Relaxed structures: I4/mmm Ca4As2O(101) on P-3m1 Mg3Sb2(0001)

2 cells of Ca4As2O(101) on 4 of Mg3Sb2(0001), with [010] along [11-20]; the film is strained by +0.6% and −1.4% in the plane and +0.4% along its normal. The learned potential PET-MAD placed the film on the substrate, for up to three pairs of terminations. DFT then relaxed up to 6 Å on each side of the interface, with the rest of the substrate held and the rest of the film rigid, and the same atoms of each slab alone.

The interface (24 As, 48 Ca, 48 Mg, 12 O and 32 Sb atoms), relaxed in r2SCAN+rVV10:
164
Lattice="4.5591 0 0 0 15.793 0 0 0 67.2" pbc="T T F"
Mg 2.277 1.322 6.883
Mg 4.557 5.27 6.883
Mg 2.277 9.219 6.883
Mg 4.557 13.167 6.883
Sb 4.557 2.638 7.595
Sb 2.278 6.586 7.595
Sb 4.557 10.534 7.595
Sb 2.278 14.483 7.595
Mg 0.008 0.003 9.331
Mg 2.287 3.952 9.331
Mg 0.008 7.9 9.331
Mg 2.287 11.848 9.331
Sb 2.28 1.315 10.92
Sb 0.001 5.263 10.92
Sb 2.28 9.211 10.92
Sb 0.001 13.16 10.92
Mg 0 2.632 11.926
Mg 2.28 6.58 11.926
Mg 0 10.529 11.926
Mg 2.28 14.477 11.926
Mg 2.28 1.316 13.843
Mg 0 5.264 13.843
Mg 2.28 9.213 13.843
Mg 0 13.161 13.843
Sb 0 2.632 14.849
Sb 2.28 6.58 14.849
Sb 0 10.529 14.849
Sb 2.28 14.477 14.849
Mg 0 0 16.486
Mg 2.28 3.948 16.486
Mg 0 7.897 16.486
Mg 2.28 11.845 16.486
Sb 2.28 1.316 18.123
Sb 0 5.264 18.123
Sb 2.28 9.213 18.123
Sb 0 13.161 18.123
Mg 0 2.632 19.129
Mg 2.28 6.58 19.129
Mg 0 10.529 19.129
Mg 2.28 14.477 19.129
Mg 2.28 1.316 21.046
Mg 0 5.264 21.046
Mg 2.28 9.213 21.046
Mg 0 13.161 21.046
Sb 0 2.632 22.052
Sb 2.28 6.58 22.052
Sb 0 10.529 22.052
Sb 2.28 14.477 22.052
Mg 0 0 23.689
Mg 2.28 3.948 23.689
Mg 0 7.897 23.689
Mg 2.28 11.845 23.689
Sb 2.28 1.316 25.327
Sb 0 5.264 25.327
Sb 2.28 9.213 25.327
Sb 0 13.161 25.327
Mg 0 2.632 26.332
Mg 2.28 6.58 26.332
Mg 0 10.529 26.332
Mg 2.28 14.477 26.332
Mg 2.28 1.316 28.25
Mg 0 5.264 28.25
Mg 2.28 9.213 28.25
Mg 0 13.161 28.25
Sb 2.276 6.588 29.183
Sb 2.284 14.483 29.18
Sb 0.051 2.62 29.293
Sb 4.508 10.516 29.295
Mg 2.367 4.011 30.39
Mg 2.195 11.906 30.388
Mg 3.409 7.237 31.694
Mg 1.196 15.132 31.704
Sb 3.502 0.53 32.973
Sb 3.363 4.517 33.02
Sb 1.101 8.428 32.97
Sb 1.24 12.413 33.028
Mg 1.093 2.485 33.602
Mg 3.509 10.382 33.601
Mg 1.107 5.802 34.031
Mg 3.497 13.697 34.037
Ca 3.389 7.605 35.309
Ca 1.216 15.502 35.312
As 1.15 2.295 36.204
Ca 3.413 4.151 36.237
As 3.456 10.191 36.204
Ca 1.193 12.046 36.239
As 1.119 6.294 36.837
As 3.487 14.191 36.84
Ca 3.447 1.233 37.951
Ca 1.161 9.128 37.951
Ca 1.155 3.797 38.596
O 3.434 3.844 38.575
O 1.175 11.74 38.575
Ca 3.453 11.693 38.596
Ca 3.439 6.182 39.265
Ca 1.17 14.078 39.266
As 1.165 1.11 40.188
As 3.445 9.006 40.189
Ca 3.444 3.142 40.742
Ca 1.165 11.038 40.742
As 1.164 5.136 41.327
As 3.444 13.033 41.327
Ca 3.448 0.043 42.179
Ca 1.168 7.94 42.179
Ca 1.165 2.511 42.923
O 3.444 2.511 42.923
O 1.165 10.407 42.923
Ca 3.444 10.407 42.923
Ca 3.443 4.978 43.669
Ca 1.163 12.874 43.669
As 3.446 7.779 44.52
As 1.166 15.676 44.52
Ca 3.444 1.878 45.103
Ca 1.165 9.774 45.103
As 1.164 3.872 45.689
As 3.444 11.768 45.689
Ca 1.168 6.675 46.541
Ca 3.448 14.572 46.541
Ca 1.165 1.246 47.285
O 3.444 1.246 47.285
O 1.165 9.143 47.285
Ca 3.444 9.143 47.285
Ca 3.443 3.714 48.031
Ca 1.163 11.61 48.031
As 3.446 6.515 48.882
As 1.166 14.412 48.882
Ca 3.444 0.613 49.465
Ca 1.165 8.51 49.465
As 1.164 2.608 50.051
As 3.444 10.504 50.051
Ca 1.168 5.411 50.903
Ca 3.448 13.308 50.903
O 1.165 7.879 51.647
Ca 3.444 7.879 51.647
Ca 1.165 15.775 51.647
O 3.444 15.775 51.647
Ca 3.443 2.45 52.392
Ca 1.163 10.346 52.392
As 3.446 5.251 53.244
As 1.166 13.147 53.244
Ca 1.165 7.246 53.827
Ca 3.444 15.142 53.827
As 1.164 1.343 54.413
As 3.444 9.24 54.413
Ca 1.168 4.147 55.265
Ca 3.448 12.043 55.265
O 1.165 6.571 55.991
Ca 3.445 6.59 55.991
Ca 1.165 14.486 55.991
O 3.445 14.467 55.991
Ca 3.446 1.166 56.681
Ca 1.167 9.063 56.681
As 3.445 3.994 57.557
As 1.165 11.89 57.557
Ca 1.164 6.144 58.26
Ca 3.443 14.04 58.26
As 1.161 0.081 58.656
As 3.44 7.977 58.656
Ca 1.167 2.953 59.16
Ca 3.447 10.85 59.16
O 1.161 4.922 60.237
O 3.441 12.818 60.237
Ca 3.443 5.481 60.352
Ca 1.164 13.378 60.352

The strained slab of I4/mmm Ca4As2O(101) alone (24 As, 48 Ca and 12 O atoms), relaxed in r2SCAN+rVV10:
84
Lattice="4.5591 0 0 0 15.793 0 0 0 38.4" pbc="T T F"
Ca 3.435 7.557 6.798
Ca 1.147 15.454 6.794
As 1.167 2.286 7.361
As 3.451 10.183 7.359
Ca 3.445 4.087 7.483
Ca 1.173 11.986 7.482
As 3.43 14.206 8.148
As 1.158 6.31 8.15
Ca 3.442 1.247 9.242
Ca 1.168 9.144 9.238
Ca 1.167 3.766 9.827
O 3.446 3.798 9.797
O 1.168 11.7 9.795
Ca 3.448 11.661 9.826
Ca 3.449 6.18 10.545
Ca 1.17 14.077 10.542
As 1.169 1.11 11.471
As 3.45 9.007 11.469
Ca 3.449 3.143 11.995
Ca 1.169 11.04 11.995
As 1.168 5.138 12.581
As 3.448 13.034 12.581
Ca 3.452 0.045 13.433
Ca 1.172 7.941 13.433
Ca 1.169 2.512 14.177
O 3.449 2.512 14.177
O 1.169 10.409 14.177
Ca 3.449 10.409 14.177
Ca 3.447 4.98 14.922
Ca 1.168 12.876 14.922
As 3.45 7.781 15.774
As 1.171 15.677 15.774
Ca 3.449 1.879 16.357
Ca 1.169 9.776 16.357
As 1.168 3.874 16.942
As 3.448 11.77 16.942
Ca 1.172 6.677 17.795
Ca 3.452 14.573 17.795
Ca 1.169 1.248 18.539
O 3.449 1.248 18.539
O 1.169 9.145 18.539
Ca 3.449 9.145 18.539
Ca 3.447 3.715 19.284
Ca 1.168 11.612 19.284
As 3.45 6.517 20.136
As 1.171 14.413 20.136
Ca 3.449 0.615 20.719
Ca 1.169 8.512 20.719
As 1.168 2.609 21.304
As 3.448 10.506 21.304
Ca 1.172 5.413 22.157
Ca 3.452 13.309 22.157
O 1.169 7.88 22.9
Ca 3.449 7.881 22.9
Ca 1.169 15.777 22.9
O 3.449 15.777 22.9
Ca 3.447 2.451 23.646
Ca 1.168 10.348 23.646
As 3.45 5.253 24.497
As 1.171 13.149 24.497
Ca 1.169 7.247 25.081
Ca 3.449 15.144 25.081
As 1.168 1.345 25.666
As 3.448 9.242 25.666
Ca 1.172 4.149 26.518
Ca 3.452 12.045 26.518
O 1.17 6.573 27.244
Ca 3.449 6.591 27.244
Ca 1.17 14.488 27.244
O 3.449 14.469 27.244
Ca 3.451 1.168 27.934
Ca 1.171 9.064 27.934
As 3.449 3.996 28.811
As 1.17 11.892 28.811
Ca 1.168 6.145 29.514
Ca 3.448 14.042 29.514
As 1.165 0.083 29.909
As 3.445 7.979 29.909
Ca 1.172 2.955 30.413
Ca 3.451 10.851 30.413
O 1.165 4.924 31.49
O 3.445 12.82 31.49
Ca 3.448 5.483 31.606
Ca 1.168 13.379 31.606

The interface (24 As, 48 Ca, 48 Mg, 12 O and 32 Sb atoms), relaxed in r2SCAN+rVV10:
164
Lattice="4.5591 0 0 0 15.793 0 0 0 67.2" pbc="T T F"
Mg 2.277 1.322 7.175
Mg 4.557 5.27 7.175
Mg 2.277 9.219 7.175
Mg 4.557 13.167 7.175
Sb 4.557 2.638 7.887
Sb 2.278 6.586 7.887
Sb 4.557 10.534 7.887
Sb 2.278 14.483 7.887
Mg 0.008 0.003 9.623
Mg 2.287 3.952 9.623
Mg 0.008 7.9 9.623
Mg 2.287 11.848 9.623
Sb 2.28 1.315 11.212
Sb 0.001 5.263 11.212
Sb 2.28 9.211 11.212
Sb 0.001 13.16 11.212
Mg 0 2.632 12.218
Mg 2.28 6.58 12.218
Mg 0 10.529 12.218
Mg 2.28 14.477 12.218
Mg 2.28 1.316 14.135
Mg 0 5.264 14.135
Mg 2.28 9.213 14.135
Mg 0 13.161 14.135
Sb 0 2.632 15.141
Sb 2.28 6.58 15.141
Sb 0 10.529 15.141
Sb 2.28 14.477 15.141
Mg 0 0 16.778
Mg 2.28 3.948 16.778
Mg 0 7.897 16.778
Mg 2.28 11.845 16.778
Sb 2.28 1.316 18.415
Sb 0 5.264 18.415
Sb 2.28 9.213 18.415
Sb 0 13.161 18.415
Mg 0 2.632 19.421
Mg 2.28 6.58 19.421
Mg 0 10.529 19.421
Mg 2.28 14.477 19.421
Mg 2.28 1.316 21.338
Mg 0 5.264 21.338
Mg 2.28 9.213 21.338
Mg 0 13.161 21.338
Sb 0 2.632 22.344
Sb 2.28 6.58 22.344
Sb 0 10.529 22.344
Sb 2.28 14.477 22.344
Mg 0 0 23.981
Mg 2.28 3.948 23.981
Mg 0 7.897 23.981
Mg 2.28 11.845 23.981
Sb 2.28 1.316 25.619
Sb 0 5.264 25.619
Sb 2.28 9.213 25.619
Sb 0 13.161 25.619
Mg 0 2.632 26.624
Mg 2.28 6.58 26.624
Mg 0 10.529 26.624
Mg 2.28 14.477 26.624
Mg 2.28 1.316 28.541
Mg 0 5.264 28.541
Mg 2.28 9.213 28.541
Mg 0 13.161 28.541
Sb 0.001 2.674 29.521
Sb 0.001 10.568 29.521
Sb 2.292 6.573 29.561
Sb 2.264 14.467 29.563
Mg 0.009 0.147 30.983
Mg 4.532 8.031 30.985
Mg 2.248 11.245 31.343
Mg 2.335 3.363 31.369
Sb 2.434 0.909 32.84
Sb 2.08 8.81 32.843
Sb 0.705 4.589 33.312
Sb 3.778 12.494 33.333
Mg 3.046 6.222 33.383
Mg 1.439 14.121 33.389
Mg 0.196 2.064 34.372
Mg 4.319 9.967 34.366
Ca 0.944 7.05 35.294
Ca 3.54 14.952 35.3
O 3.224 6.632 35.359
O 1.259 14.538 35.363
Ca 3.227 4.566 36.257
Ca 1.265 12.464 36.25
As 3.627 1.768 36.879
As 0.862 9.664 36.877
Ca 3.236 7.751 37.353
Ca 1.25 15.645 37.358
As 1.004 5.673 38.074
As 3.482 13.57 38.076
Ca 3.381 10.782 38.95
Ca 1.106 2.886 38.951
O 1.172 0.412 39.584
Ca 3.445 0.38 39.593
Ca 1.041 8.277 39.591
O 3.315 8.309 39.582
Ca 3.382 5.818 40.34
Ca 1.102 13.714 40.34
As 3.385 3.016 41.191
As 1.105 10.913 41.191
Ca 1.103 1.021 41.774
Ca 3.383 8.918 41.774
As 1.103 6.924 42.36
As 3.382 14.82 42.36
Ca 1.107 4.12 43.212
Ca 3.386 12.017 43.212
O 1.104 1.653 43.956
Ca 3.383 1.652 43.956
Ca 1.104 9.549 43.956
O 3.383 9.549 43.956
Ca 3.382 7.082 44.701
Ca 1.102 14.978 44.701
As 3.385 4.28 45.553
As 1.105 12.177 45.553
Ca 1.103 2.286 46.136
Ca 3.383 10.182 46.136
As 3.382 0.291 46.721
As 1.103 8.188 46.721
Ca 1.107 5.384 47.574
Ca 3.386 13.281 47.574
O 1.104 2.917 48.318
Ca 3.383 2.917 48.318
Ca 1.104 10.813 48.318
O 3.383 10.813 48.318
Ca 1.102 0.449 49.063
Ca 3.382 8.346 49.063
As 3.385 5.545 49.914
As 1.105 13.441 49.914
Ca 1.103 3.55 50.498
Ca 3.383 11.446 50.498
As 3.382 1.556 51.083
As 1.103 9.452 51.083
Ca 1.107 6.649 51.935
Ca 3.386 14.545 51.935
O 1.104 4.181 52.679
Ca 3.383 4.181 52.679
Ca 1.104 12.077 52.679
O 3.383 12.077 52.679
Ca 1.102 1.714 53.425
Ca 3.382 9.61 53.425
As 3.385 6.809 54.276
As 1.105 14.705 54.276
Ca 1.103 4.814 54.859
Ca 3.383 12.711 54.859
As 3.382 2.779 55.386
As 1.103 10.675 55.386
Ca 1.109 7.846 56.313
Ca 3.389 15.742 56.313
Ca 3.385 5.43 57.026
Ca 1.105 13.326 57.026
O 1.105 5.473 57.056
O 3.384 13.369 57.056
Ca 1.103 2.911 57.617
Ca 3.383 10.807 57.617
As 1.099 0.081 58.71
As 3.378 7.977 58.71
Ca 1.106 5.752 59.372
Ca 3.385 13.648 59.372
As 3.383 3.95 59.49
As 1.103 11.847 59.49
Ca 3.378 1.323 60.066
Ca 1.099 9.219 60.066

The strained slab of I4/mmm Ca4As2O(101) alone (24 As, 48 Ca and 12 O atoms), relaxed in r2SCAN+rVV10:
84
Lattice="4.5591 0 0 0 15.793 0 0 0 38.4" pbc="T T F"
Ca 1.103 7.113 6.801
Ca 3.383 15.01 6.801
O 3.382 6.577 6.9
O 1.102 14.473 6.9
Ca 3.382 4.611 7.994
Ca 1.103 12.507 7.995
As 3.383 1.756 8.465
As 1.104 9.652 8.466
Ca 3.383 7.813 8.864
Ca 1.103 15.71 8.863
As 1.103 5.661 9.583
As 3.383 13.557 9.583
Ca 1.104 2.835 10.461
Ca 3.384 10.731 10.46
O 1.104 0.356 11.139
Ca 3.383 0.368 11.133
Ca 1.104 8.265 11.133
O 3.383 8.252 11.139
Ca 3.383 5.812 11.88
Ca 1.103 13.708 11.88
As 3.386 3.01 12.732
As 1.106 10.907 12.732
Ca 1.104 1.016 13.315
Ca 3.384 8.912 13.315
As 1.104 6.918 13.9
As 3.383 14.814 13.9
Ca 1.108 4.114 14.753
Ca 3.387 12.011 14.753
O 1.105 1.647 15.496
Ca 3.384 1.647 15.496
Ca 1.104 9.543 15.496
O 3.384 9.543 15.496
Ca 3.383 7.076 16.242
Ca 1.103 14.972 16.242
As 3.386 4.275 17.093
As 1.106 12.171 17.093
Ca 1.104 2.28 17.677
Ca 3.384 10.176 17.677
As 3.383 0.285 18.262
As 1.104 8.182 18.262
Ca 1.108 5.378 19.114
Ca 3.387 13.275 19.114
O 1.105 2.911 19.858
Ca 3.384 2.911 19.858
Ca 1.104 10.807 19.858
O 3.384 10.807 19.858
Ca 1.103 0.444 20.604
Ca 3.383 8.34 20.604
As 3.386 5.539 21.455
As 1.106 13.435 21.455
Ca 1.104 3.544 22.038
Ca 3.384 11.441 22.038
As 3.383 1.55 22.624
As 1.104 9.446 22.624
Ca 1.108 6.643 23.476
Ca 3.387 14.539 23.476
O 1.105 4.175 24.22
Ca 3.384 4.175 24.22
Ca 1.104 12.072 24.22
O 3.384 12.072 24.22
Ca 1.103 1.708 24.965
Ca 3.383 9.604 24.965
As 3.386 6.803 25.817
As 1.106 14.7 25.817
Ca 1.104 4.808 26.4
Ca 3.384 12.705 26.4
As 3.383 2.773 26.927
As 1.103 10.67 26.927
Ca 1.11 7.84 27.854
Ca 3.389 15.736 27.854
Ca 3.386 5.424 28.567
O 1.105 5.467 28.597
Ca 1.106 13.321 28.567
O 3.385 13.364 28.597
Ca 1.104 2.905 29.158
Ca 3.384 10.802 29.158
As 1.1 0.075 30.25
As 3.379 7.971 30.25
Ca 1.107 5.746 30.913
Ca 3.386 13.642 30.913
As 3.384 3.945 31.031
As 1.104 11.841 31.031
Ca 3.379 1.317 31.606
Ca 1.099 9.213 31.606
